Relaxed surfaces of BaRuO3 (P63/mmc)

Miller indices refer to the conventional cell with roughly a = 5.8 Å, c = 19.4 Å. A slab's termination, or an adsorbate's site, needn't be the most stable one. Unless it was free, the lattice is the bulk crystal's, which may come from another functional.

A (10-17) slab (40 Ba, 120 O and 40 Ru atoms, net moment 5 μB), relaxed in r2SCAN with the first 69 atoms held:
200
Lattice="5.7601 0 0 2.8801 40.0093 0 0 0 27.9751" pbc="T T F"
Ba 5.76 3.087 11.752
Ru 2.88 5.087 11.921
O 2.88 22.185 12.071
Ru 2.88 39.499 12.133
Ba 5.76 7.15 12.204
Ba 5.76 22.366 12.158
O 4.412 27.108 12.229
O 7.108 27.108 12.229
O 2.88 7.058 12.255
O 1.34 11.968 12.421
O 4.421 11.968 12.421
O 1.44 16.064 12.812
O 4.32 16.064 12.812
O 4.22 31.348 12.77
O 7.301 31.348 12.77
Ba 2.88 36.069 12.812
O 5.76 36.069 12.812
O 1.34 0.779 12.854
O 4.421 0.779 12.854
O 1.54 20.16 13.204
O 4.22 20.16 13.204
O 1.532 5.019 13.395
O 4.228 5.019 13.395
Ba 2.88 24.978 13.421
O 5.76 25.07 13.369
Ba 2.88 9.762 13.467
Ru 2.88 32.638 13.491
O 5.76 9.943 13.553
Ru 5.76 27.041 13.704
Ru 5.76 11.908 13.897
Ru 2.88 21.463 13.95
Ba 2.88 29.041 13.873
Ba 2.88 13.887 14.03
O 5.76 13.887 14.03
O 4.32 33.892 14.03
O 7.2 33.892 14.03
O 2.88 38.764 13.987
Ru 2.88 6.311 14.11
O 5.76 29.02 14.072
Ru 5.76 15.867 14.163
Ba 5.76 38.743 14.187
Ru 5.76 0.733 14.356
O 5.76 17.831 14.506
Ba 2.88 2.796 14.639
Ba 2.88 18.012 14.593
Ru 5.76 35.146 14.568
O 5.76 2.704 14.69
O 4.228 22.755 14.664
O 7.292 22.755 14.664
O 1.54 7.614 14.856
O 4.22 7.614 14.856
O 1.44 11.71 15.247
O 4.32 11.71 15.247
O 4.421 26.995 15.205
O 7.1 26.995 15.205
O 2.88 31.715 15.247
Ba 5.76 31.715 15.247
O 4.421 36.435 15.29
O 7.1 36.435 15.29
O 1.34 15.806 15.639
O 4.421 15.806 15.639
O 1.348 0.666 15.83
O 4.412 0.666 15.83
O 2.88 20.717 15.804
Ba 5.76 5.408 15.902
Ba 5.76 20.624 15.856
Ru 5.76 28.284 15.926
O 2.88 5.589 15.988
Ru 2.88 22.688 16.139
O 3.073 31.753 7.245
O 6.959 35.414 7.441
O 2.789 16.009 7.47
O 4.697 0.087 8.092
O 2.606 5.106 8.055
O 4.316 24.745 8.12
O 7.168 24.731 8.113
Ba 5.677 5.142 8.235
O 2.779 28.922 8.155
O 1.443 9.55 8.265
O 4.292 9.561 8.267
Ru 2.939 30.597 8.543
O 4.091 2.835 8.596
O 3.866 13.552 8.66
Ba 2.778 18.337 8.706
Ru 5.962 35.992 8.744
Ru 5.383 1.552 8.806
Ba 3.01 33.912 8.835
Ru 3.029 15.061 8.911
O 5.759 18.801 8.86
O 1.095 2.775 9.131
Ru 5.744 24.611 9.196
O 5.472 37.846 9.202
Ba 2.792 37.921 9.164
Ru 5.748 9.37 9.293
Ru 5.733 20.561 9.346
O 5.725 7.477 9.375
O 5.729 22.581 9.38
Ba 2.867 22.901 9.363
Ru 2.737 3.945 9.507
Ba 2.845 7.552 9.46
Ba 2.868 26.661 9.529
Ba 2.892 11.365 9.689
O 5.753 26.579 9.716
O 4.208 31.538 9.735
O 7.444 31.601 9.659
O 5.795 11.424 9.916
O 1.631 16.198 9.931
O 4.124 16.293 9.945
O 1.664 20.509 10.088
O 4.037 20.477 10.068
O 4.405 35.742 10.156
O 0.254 0.384 10.319
O 7.02 35.512 10.33
O 4.16 5.094 10.357
O 1.46 5.143 10.526
Ba 2.856 0.497 10.613
O 4.4 24.59 10.889
O 7.106 24.585 10.88
O 4.416 9.429 11.045
Ba 5.749 14.121 10.962
O 2.869 29.501 10.992
Ru 5.699 36.964 10.993
O 1.32 9.392 11.058
O 2.93 14.33 11.069
Ba 5.766 29.43 11.196
Ru 2.901 31.355 11.237
O 2.873 3.122 11.432
Ru 2.861 16.207 11.458
O 2.838 18.229 11.516
Ru 5.758 25.84 11.534
O 7.226 38.235 11.503
O 2.912 33.364 11.607
Ba 5.78 33.404 11.578
Ru 5.763 10.684 11.702
Ru 2.869 20.222 11.675
O 4.362 38.227 11.713
Ba 5.741 18.22 11.755
Ba 5.762 24.478 16.1
Ba 5.754 9.549 16.301
Ru 2.878 7.552 16.381
Ru 5.782 17.12 16.387
O 5.801 34.296 16.385
O 2.88 24.664 16.529
O 4.336 29.587 16.525
O 7.213 29.569 16.45
Ba 2.905 34.301 16.48
Ru 5.751 1.958 16.565
O 2.885 9.539 16.596
Ru 2.856 11.55 16.598
Ru 5.777 36.309 16.761
Ba 2.889 38.195 16.825
O 2.852 13.472 17.061
Ba 5.78 13.584 17.064
Ru 2.846 30.832 17.089
O 4.36 3.221 17.21
O 1.364 18.402 17.169
O 4.505 18.381 17.178
O 1.361 3.253 17.269
O 5.76 38.259 17.256
Ba 2.884 27.324 17.374
O 4.215 22.6 17.603
O 7.331 22.591 17.62
O 4.199 32.247 17.762
O 5.768 27.592 17.897
Ba 2.879 0.828 18.018
O 1.665 7.19 18.01
O 4.085 7.198 18.001
Ba 3.013 16.164 18.031
O 7.316 32.056 17.964
O 1.611 11.507 18.083
O 4.138 11.555 18.094
O 5.949 16.409 18.248
O 7.084 36.183 18.226
O 4.561 36.136 18.27
Ru 2.889 23.974 18.353
O 5.799 1.313 18.533
Ba 2.918 4.919 18.539
Ba 2.989 20.221 18.462
Ru 5.855 3.248 18.824
Ru 5.752 7.243 18.801
Ba 5.75 29.99 18.821
Ru 6.125 18.253 18.911
Ru 5.769 25.983 18.944
O 2.7 29.944 18.894
O 5.743 5.149 19.11
Ru 3.006 12.771 19.123
O 4.136 25.295 19.057
O 7.398 25.287 19.068
O 5.743 9.013 19.199
Ba 2.786 9.513 19.331
O 4.125 14.122 19.336
Ba 5.892 33.945 19.252
Ru 5.832 37.348 19.331
Ru 3.119 31.83 19.358
O 1.914 18.028 19.758
O 5.044 19.313 19.754
O 5.84 38.997 19.852
O 2.513 11.95 20.56
O 5.873 36.191 20.637
O 4.055 32.466 20.681

A (10-12) slab (24 Ba, 72 O and 24 Ru atoms, net moment 8 μB), relaxed in r2SCAN with the first 61 atoms held:
120
Lattice="5.7601 0 0 0 21.9308 0 0 0 30.949" pbc="T T F"
Ru 0 6.219 12.191
O 1.34 4.747 12.307
O 4.421 4.747 12.307
Ba 0 21.136 12.342
O 2.88 20.937 12.371
Ru 2.88 11.171 12.853
Ru 2.88 19.112 13.176
O 2.88 9.321 13.645
Ba 0 9.414 13.823
O 1.54 14.903 13.891
O 4.22 14.903 13.891
Ru 2.88 13.404 13.995
O 1.532 11.933 14.117
O 4.228 11.933 14.117
O 1.532 0.92 14.212
O 4.228 0.92 14.212
O 0 6.427 14.164
Ba 2.88 6.427 14.164
Ba 0 17.392 14.164
O 2.88 17.392 14.164
Ru 2.88 21.38 14.334
O 1.54 19.881 14.437
O 4.22 19.881 14.437
Ba 0 3.44 14.506
O 2.88 3.533 14.683
Ru 2.88 15.672 15.153
Ru 2.88 1.683 15.475
O 1.34 8.107 16.021
O 4.421 8.107 16.021
Ba 0 13.649 15.986
O 2.88 13.847 15.958
Ru 0 6.634 16.137
O 2.88 21.788 16.291
O 1.44 5.292 16.386
O 4.32 5.292 16.386
Ba 2.88 10.775 16.386
O 1.44 16.257 16.386
O 4.32 16.257 16.386
Ba 0 21.74 16.386
O 0 10.727 16.48
Ru 2.88 3.95 16.634
O 1.54 2.477 16.75
O 4.22 2.477 16.75
O 0 18.668 16.813
Ba 2.88 18.866 16.785
Ru 0 8.901 17.296
Ru 0 16.843 17.618
O 0 7.051 18.088
Ba 2.88 7.144 18.265
O 1.34 12.633 18.334
O 4.421 12.633 18.334
Ru 0 11.135 18.437
Ba 0 4.157 18.607
O 2.88 4.157 18.607
O 1.348 9.664 18.56
O 4.412 9.664 18.56
O 0 15.123 18.607
Ba 2.88 15.123 18.607
O 1.348 20.581 18.654
O 4.412 20.581 18.654
Ru 0 19.11 18.777
O 0.041 0.989 7.859
Ba 2.886 1.613 8.272
Ru 0.099 21.21 8.771
O 5.728 13.925 9.352
O 1.335 16.991 9.445
O 4.375 17 9.445
Ru 5.726 15.653 9.52
O 5.747 19.486 9.519
O 4.378 3.144 9.749
Ru 5.751 1.672 9.847
O 1.393 3.121 9.756
Ba 2.892 19.641 9.93
O 1.381 0.196 9.994
O 4.361 0.237 10.021
Ba 2.886 5.584 10.292
O 0.016 5.721 10.251
Ru 5.752 17.852 10.636
Ru 0.004 3.927 11.011
O 0.004 16.005 11.458
O 1.546 10.345 11.656
O 4.214 10.346 11.657
Ba 2.871 15.942 11.695
O 5.748 2.106 11.837
Ru 2.88 8.874 11.799
Ba 5.757 12.606 11.78
O 1.509 7.484 11.876
O 4.251 7.484 11.869
O 1.466 18.542 11.881
O 4.327 18.547 11.888
Ba 2.89 2.096 12.064
O 2.879 13.058 12.054
O 1.372 17.656 18.843
O 4.387 17.654 18.843
Ba 2.887 1.173 18.9
O 0.019 1.232 19.134
Ru 0.003 13.511 19.747
Ru 0.005 21.348 19.97
O 0.004 11.551 20.368
Ba 2.886 11.61 20.357
O 4.207 5.914 20.488
Ba 2.883 19.343 20.51
Ru 2.873 4.44 20.583
O 1.614 5.996 20.583
Ba 0.085 8.355 20.639
O 4.276 3.028 20.709
O 1.45 13.945 20.698
O 4.316 13.944 20.699
O 0.003 19.559 20.743
O 1.427 3.104 20.814
Ru 5.754 1.724 21.113
O 1.366 0.292 21.214
O 4.399 0.273 21.207
O 2.744 8.552 21.187
Ru 3.177 6.884 21.838
O 3.026 4.775 22.506
Ba 0.085 4.853 22.556
Ba 2.905 1.82 22.726
O 5.709 2.205 22.947
O 4.597 7.227 22.917

A (10-12) slab (40 Ba, 120 O and 40 Ru atoms, net moment 14.2 μB), relaxed in r2SCAN with the first 61 atoms held:
200
Lattice="5.7601 0 0 0 21.9308 0 0 0 39.8337" pbc="T T F"
Ru 2.88 3.95 16.634
O 1.54 2.477 16.75
O 4.22 2.477 16.75
O 0 18.668 16.813
Ba 2.88 18.866 16.785
Ru 0 8.901 17.296
Ru 0 16.843 17.618
O 0 7.051 18.088
Ba 2.88 7.144 18.265
O 1.34 12.633 18.334
O 4.421 12.633 18.334
Ru 0 11.135 18.437
Ba 0 4.157 18.607
O 2.88 4.157 18.607
O 1.348 9.664 18.56
O 4.412 9.664 18.56
O 0 15.123 18.607
Ba 2.88 15.123 18.607
O 1.348 20.581 18.654
O 4.412 20.581 18.654
Ru 0 19.11 18.777
Ba 2.88 1.17 18.948
O 1.34 17.612 18.88
O 4.421 17.612 18.88
O 0 1.263 19.126
Ru 0 13.403 19.595
Ru 0 21.344 19.918
Ba 2.88 11.379 20.429
O 0 11.578 20.4
O 1.54 5.837 20.464
O 4.22 5.837 20.464
Ru 2.88 4.365 20.58
O 0 19.519 20.734
O 1.44 3.023 20.828
O 4.32 3.023 20.828
Ba 0 8.505 20.828
O 1.44 13.988 20.828
O 4.32 13.988 20.828
Ba 2.88 19.471 20.828
O 2.88 8.457 20.922
Ru 0 1.681 21.076
O 1.34 0.208 21.192
O 4.421 0.208 21.192
Ba 0 16.597 21.227
O 2.88 16.398 21.256
Ru 2.88 6.632 21.738
Ru 2.88 14.574 22.061
O 2.88 4.782 22.53
Ba 0 4.875 22.708
O 1.54 10.364 22.776
O 4.22 10.364 22.776
Ru 2.88 8.866 22.879
O 0 1.888 23.049
Ba 2.88 1.888 23.049
O 1.532 7.395 23.002
O 4.228 7.395 23.002
Ba 0 12.853 23.049
O 2.88 12.853 23.049
O 1.532 18.312 23.096
O 4.228 18.312 23.096
Ru 2.88 16.841 23.219
O 0.066 0.956 7.86
Ba 2.895 1.582 8.267
Ru 0.139 21.179 8.776
O 5.637 13.934 9.341
O 1.322 16.937 9.437
Ru 5.676 15.66 9.528
O 4.357 17.045 9.492
O 0.049 19.464 9.528
O 1.394 3.099 9.737
O 4.368 3.113 9.733
Ru 0 1.65 9.841
O 1.396 0.192 10.008
O 4.389 0.202 10.012
Ba 2.944 19.673 9.963
O 0.015 5.696 10.192
Ba 2.882 5.582 10.252
Ru 0.022 17.852 10.654
Ru 5.756 3.906 10.979
O 5.75 15.998 11.463
O 1.541 10.333 11.671
O 4.197 10.338 11.669
Ba 5.739 12.571 11.746
Ba 2.867 15.944 11.697
O 5.74 2.098 11.828
O 1.511 7.468 11.839
O 4.248 7.476 11.836
Ru 2.875 8.86 11.838
O 1.558 18.46 11.869
O 4.42 18.609 11.94
O 2.861 13.068 12.021
Ba 2.877 2.144 12.079
Ru 5.756 6.209 12.115
O 1.352 4.702 12.248
O 4.389 4.711 12.257
O 2.886 20.933 12.37
Ba 5.759 21.207 12.442
Ru 2.865 11.193 12.844
Ru 2.907 19.105 13.188
O 2.871 9.313 13.698
Ba 5.751 9.366 13.83
O 4.223 14.93 13.912
O 1.534 14.961 13.917
Ru 2.868 13.433 13.958
O 5.756 6.449 14.128
O 1.497 11.966 14.095
O 4.232 11.958 14.095
O 1.497 0.888 14.223
O 4.217 0.934 14.235
Ba 2.873 6.392 14.193
Ba 0.02 17.422 14.191
O 2.931 17.398 14.158
Ru 2.858 21.369 14.347
O 1.539 19.821 14.417
Ba 5.74 3.476 14.494
O 4.211 19.903 14.459
O 2.851 3.513 14.669
Ru 2.889 15.682 15.169
Ru 2.863 1.676 15.488
Ba 5.757 13.652 15.911
O 2.872 13.827 15.923
O 1.343 8.095 16.022
O 4.414 8.097 16.023
Ru 5.758 6.636 16.115
O 2.855 21.788 16.309
O 1.435 5.28 16.364
O 4.32 5.281 16.358
Ba 2.877 10.894 16.435
O 1.456 16.285 16.398
O 4.337 16.253 16.392
O 5.759 10.706 16.463
Ba 5.745 21.815 16.455
O 1.548 15.346 23.342
O 4.212 15.35 23.342
Ba 5.756 20.797 23.373
O 2.881 20.867 23.567
Ru 2.882 11.137 24.043
Ru 2.88 19.061 24.381
O 2.884 9.318 24.848
O 1.33 3.554 24.896
O 4.424 3.562 24.886
Ba 0.003 9.085 24.877
Ru 5.75 2.064 25.015
O 1.412 0.714 25.196
O 4.299 0.747 25.232
O 2.884 17.251 25.215
O 0.01 6.142 25.326
Ba 2.886 6.246 25.274
O 1.447 11.763 25.269
O 4.316 11.768 25.27
Ba 0.007 17.114 25.303
Ru 2.863 21.349 25.511
Ba 2.887 14.267 25.628
O 1.527 19.865 25.648
O 4.214 19.883 25.67
O 0.01 14.127 25.767
Ru 0.01 4.294 26.162
Ru 0.005 12.291 26.532
O 0.025 2.434 26.991
Ba 2.89 2.589 27.094
O 1.345 7.905 27.154
O 4.435 7.886 27.159
Ru 0.021 6.492 27.287
O 0 10.425 27.285
O 1.412 5.032 27.43
Ba 5.746 21.437 27.38
O 4.418 4.996 27.47
Ba 2.888 10.596 27.544
O 2.806 21.736 27.472
O 1.377 15.983 27.645
O 4.426 15.983 27.639
O 1.377 13.03 27.797
O 4.402 13.037 27.8
Ru 0.017 14.504 27.765
Ba 2.884 18.494 27.782
O 0.022 18.559 28.016
Ru 0.011 8.887 28.547
Ru 0.018 16.77 28.92
O 0.024 6.927 29.211
Ba 2.897 6.985 29.244
O 4.203 1.385 29.401
Ba 2.902 14.718 29.44
O 1.631 1.499 29.527
Ba 0.108 3.761 29.539
O 1.457 9.358 29.497
O 4.327 9.353 29.502
O 4.23 20.393 29.494
Ru 2.861 21.854 29.453
O 1.399 20.522 29.644
O 0.019 14.985 29.721
Ru 5.736 19.131 29.972
O 1.357 17.71 30.129
O 4.402 17.663 30.108
O 2.734 4.04 30.181
Ru 3.181 2.356 30.76
O 3.035 0.185 31.382
Ba 0.094 0.328 31.435
Ba 2.897 19.248 31.595
O 4.605 2.66 31.845
O 5.673 19.639 31.793

A (10-13) slab (24 Ba, 72 O and 24 Ru atoms, net moment 6.3 μB), relaxed in r2SCAN with the first 53 atoms held:
120
Lattice="5.7601 0 0 2.8801 24.6045 0 0 0 28.6386" pbc="T T F"
O 5.76 4.811 11.86
O 2.88 7.751 11.871
Ba 5.76 7.751 11.871
O 5.76 10.691 11.883
O 4.32 20.053 11.871
O 7.2 20.053 11.871
Ba 2.88 10.751 12.075
Ru 5.76 2.848 12.304
O 5.76 22.347 12.727
Ba 2.88 22.547 12.735
O 5.76 0.906 12.777
O 4.412 13.176 12.819
O 7.108 13.176 12.819
Ba 2.88 0.841 12.861
Ru 5.76 14.645 12.964
O 4.421 16.137 13.133
O 7.1 16.137 13.133
Ru 5.76 20.407 13.19
O 1.34 3.4 13.701
O 4.421 3.4 13.701
Ru 2.88 7.599 13.85
Ru 5.76 4.869 13.853
O 1.44 6.234 13.851
O 4.32 6.234 13.851
Ba 2.88 18.536 13.851
O 5.76 18.536 13.851
O 1.54 9.068 14.001
O 4.22 9.068 14.001
Ru 5.76 16.666 14.513
O 4.421 20.935 14.569
O 7.1 20.935 14.569
Ru 5.76 22.428 14.738
Ba 5.76 11.627 14.841
O 2.88 11.562 14.925
O 4.412 23.897 14.883
O 7.108 23.897 14.883
Ba 2.88 14.525 14.968
O 5.76 14.726 14.975
Ru 2.88 9.62 15.398
Ba 5.76 1.717 15.627
O 2.88 1.777 15.819
Ba 2.88 4.717 15.831
O 5.76 4.717 15.831
O 2.88 7.657 15.843
O 4.32 17.019 15.831
O 7.2 17.019 15.831
Ba 5.76 7.717 16.035
Ru 5.76 24.419 16.264
O 2.88 19.312 16.687
Ba 5.76 19.513 16.695
O 5.76 22.476 16.737
O 1.532 10.142 16.779
O 4.228 10.142 16.779
O 2.836 7.639 7.883
O 3.159 4.096 8.049
O 4.656 23.142 8.171
Ru 2.906 5.858 8.428
O 2.916 16.055 8.564
O 0.224 0.836 8.803
Ba 2.95 0.964 8.902
Ru 2.91 17.738 8.993
O 7.337 19.124 9.149
O 4.233 19.137 9.168
Ba 5.748 4.138 9.267
Ru 3.219 23.383 9.265
O 1.567 6.283 9.744
O 4.188 6.248 9.81
Ru 2.874 7.876 9.85
O 1.446 9.21 9.934
O 4.328 9.187 9.932
Ba 5.84 21.412 9.853
O 2.872 21.592 9.905
Ru 5.76 10.497 9.991
O 4.455 12.016 10.102
O 7.065 12.025 10.105
Ru 2.901 19.674 10.531
O 7.348 23.994 10.468
Ba 2.884 14.222 10.577
Ru 5.758 0.937 10.748
O 4.26 24.124 10.713
O 4.36 2.379 10.836
O 1.381 2.438 10.921
O 5.762 14.67 10.987
O 2.89 17.673 10.966
Ba 5.772 17.553 11.148
Ru 5.76 12.677 11.418
Ba 2.869 4.803 11.857
Ba 2.88 22.257 16.53
Ru 2.879 11.623 16.937
O 4.278 13.077 16.999
O 1.557 13.094 17.245
Ru 2.889 17.36 17.193
O 4.347 3.187 17.743
O 1.53 0.322 17.765
O 4.226 0.306 17.761
O 1.456 3.225 17.814
Ru 5.772 4.616 17.816
O 2.906 15.494 17.827
Ru 2.884 1.814 17.869
Ba 5.812 15.706 17.894
O 4.448 6.085 17.998
O 1.28 6.151 18.109
Ru 3.189 13.666 18.465
O 4.211 18.014 18.476
O 7.328 18.014 18.49
Ba 2.808 8.409 18.562
Ru 2.885 19.546 18.565
O 4.196 20.883 18.704
O 7.339 20.891 18.702
Ba 5.756 11.439 18.764
O 3.018 11.681 18.941
O 5.885 8.576 19.135
Ba 5.764 22.766 19.19
Ba 5.739 1.772 19.479
Ru 5.477 6.793 19.502
O 4.595 13.955 19.586
O 2.909 1.872 19.792
O 5.625 4.602 19.791
Ba 2.816 4.65 19.815
O 4.041 6.942 20.61
